Relaxed crystal structures

Co2RhSb3 (Immm), relaxed in r2SCAN+rVV10:
{"group": "Immm", "cell": {"a": 3.734, "b": 4.632, "c": 12.108}, "sites": [["Co", "4i", 0, 0, 0.3616], ["Rh", "2b", 0, 0.5, 0.5], ["Sb", "2d", 0.5, 0, 0.5], ["Sb", "4j", 0.5, 0, 0.2158]]}

Co2RhSb3 (P63/mmc), relaxed in r2SCAN+rVV10:
{"group": "P6_3/mmc", "cell": {"a": 3.877, "c": 15.855}, "sites": [["Rh", "2a", 0, 0, 0], ["Co", "4e", 0, 0, 0.1703], ["Sb", "4f", "1/3", "2/3", 0.0915], ["Sb", "2d", "1/3", "2/3", 0.75]]}

Co2RhSb3 (P63/mcm), relaxed in r2SCAN+rVV10:
{"group": "P6_3/mcm", "cell": {"a": 6.721, "c": 5.321}, "sites": [["Co", "4d", "1/3", "2/3", 0], ["Rh", "2b", 0, 0, 0], ["Sb", "6g", 0.3453, 0, 0.25]]}

Co2RhSb3 (Pmn21), relaxed in r2SCAN+rVV10:
{"group": "Pmn2_1", "cell": {"a": 3.578, "b": 48.596, "c": 6.545}, "sites": [["Rh", "2a", 0, 0.9708, 0.0001], ["Rh", "2a", 0, 0.0875, 0.0001], ["Rh", "2a", 0, 0.8542, 0], ["Rh", "2a", 0, 0.204, 0.0001], ["Rh", "2a", 0, 0.738, 0.0003], ["Co", "2a", 0, 0.3189, -0.0007], ["Co", "2a", 0, 0.629, -0.0019], ["Sb", "2a", 0, 0.9937, 0.3624], ["Sb", "2a", 0, 0.1103, 0.3624], ["Sb", "2a", 0, 0.8771, 0.3622], ["Sb", "2a", 0, 0.2268, 0.362], ["Sb", "2a", 0, 0.7607, 0.363], ["Sb", "2a", 0, 0.3398, 0.3526], ["Sb", "2a", 0, 0.6495, 0.3584], ["Sb", "2a", 0, 0.948, 0.6378], ["Sb", "2a", 0, 0.0646, 0.6378], ["Sb", "2a", 0, 0.8314, 0.6377], ["Sb", "2a", 0, 0.1812, 0.6376], ["Sb", "2a", 0, 0.7142, 0.6345], ["Sb", "2a", 0, 0.2966, 0.6481], ["Sb", "2a", 0, 0.6017, 0.6697], ["Sb", "2a", 0, 0.4019, 0.6153], ["Co", "2a", 0, 0.4413, 0.2211], ["Co", "2a", 0, 0.4475, 0.7541], ["Co", "2a", 0, 0.5575, -0.0115], ["Co", "2a", 0, 0.5552, 0.4871], ["Co", "2a", 0, 0.4838, -0.0061], ["Co", "2a", 0, 0.4794, 0.4786], ["Co", "2a", 0, 0.5187, 0.2423], ["Co", "2a", 0, 0.5184, 0.7344]]}

Co2RhSb3 (P2/m), relaxed in r2SCAN+rVV10:
{"group": "P2/m", "cell": {"a": 5.648, "b": 3.482, "c": 68.415, "beta": 88.03}, "sites": [["Co", "1a", 0, 0, 0], ["Rh", "2n", 0.4814, 0.5, 0.0472], ["Rh", "2m", 0.9598, 0, 0.0957], ["Rh", "2n", 0.4395, 0.5, 0.1441], ["Rh", "2m", 0.9193, 0, 0.1926], ["Rh", "2n", 0.3993, 0.5, 0.241], ["Rh", "2m", 0.8803, 0, 0.2895], ["Co", "2n", 0.3591, 0.5, 0.3367], ["Co", "2m", 0.8383, 0, 0.3825], ["Sb", "2n", 0.7008, 0.5, 0.0125], ["Sb", "2m", 0.177, 0, 0.0333], ["Sb", "2m", 0.7832, 0, 0.0606], ["Sb", "2n", 0.2731, 0.5, 0.0821], ["Sb", "2n", 0.6456, 0.5, 0.1091], ["Sb", "2m", 0.1373, 0, 0.1306], ["Sb", "2m", 0.7419, 0, 0.1576], ["Sb", "2n", 0.2329, 0.5, 0.1791], ["Sb", "2n", 0.6059, 0.5, 0.2061], ["Sb", "2m", 0.0965, 0, 0.2276], ["Sb", "2m", 0.7014, 0, 0.2546], ["Sb", "2n", 0.1934, 0.5, 0.2761], ["Sb", "2n", 0.5645, 0.5, 0.3034], ["Sb", "2m", 0.0724, 0, 0.3241], ["Sb", "2m", 0.6499, 0, 0.3494], ["Sb", "2n", 0.1384, 0.5, 0.3695], ["Sb", "2n", 0.5421, 0.5, 0.3952], ["Sb", "2m", 0.0246, 0, 0.4154], ["Co", "2n", 0.3225, 0.5, 0.4281], ["Co", "2m", 0.6101, 0, 0.4356], ["Co", "2n", 0.9159, 0.5, 0.4439], ["Co", "2m", 0.2158, 0, 0.4524], ["Co", "2n", 0.5144, 0.5, 0.4596], ["Co", "2m", 0.8077, 0, 0.4675], ["Co", "2n", 0.1057, 0.5, 0.4759], ["Co", "2m", 0.4041, 0, 0.4838], ["Co", "2n", 0.7013, 0.5, 0.4919], ["Co", "1c", 0, 0, 0.5]]}

Co2RhSb3 (P63/mmc), relaxed in PBEsol:
{"group": "P6_3/mmc", "cell": {"a": 3.869, "c": 15.792}, "sites": [["Rh", "2a", 0, 0, 0], ["Co", "4e", 0, 0, 0.1703], ["Sb", "4f", "1/3", "2/3", 0.0914], ["Sb", "2d", "1/3", "2/3", 0.75]]}

Co2RhSb3 (P-6m2), relaxed in r2SCAN+rVV10:
{"group": "P-6m2", "cell": {"a": 3.891, "c": 15.846}, "sites": [["Co", "2g", 0, 0, 0.0806], ["Co", "2g", 0, 0, 0.2411], ["Rh", "2g", 0, 0, 0.4108], ["Sb", "1c", "1/3", "2/3", 0], ["Sb", "1f", "2/3", "1/3", 0.5], ["Sb", "2h", "1/3", "2/3", 0.319], ["Sb", "2i", "2/3", "1/3", 0.1609]]}
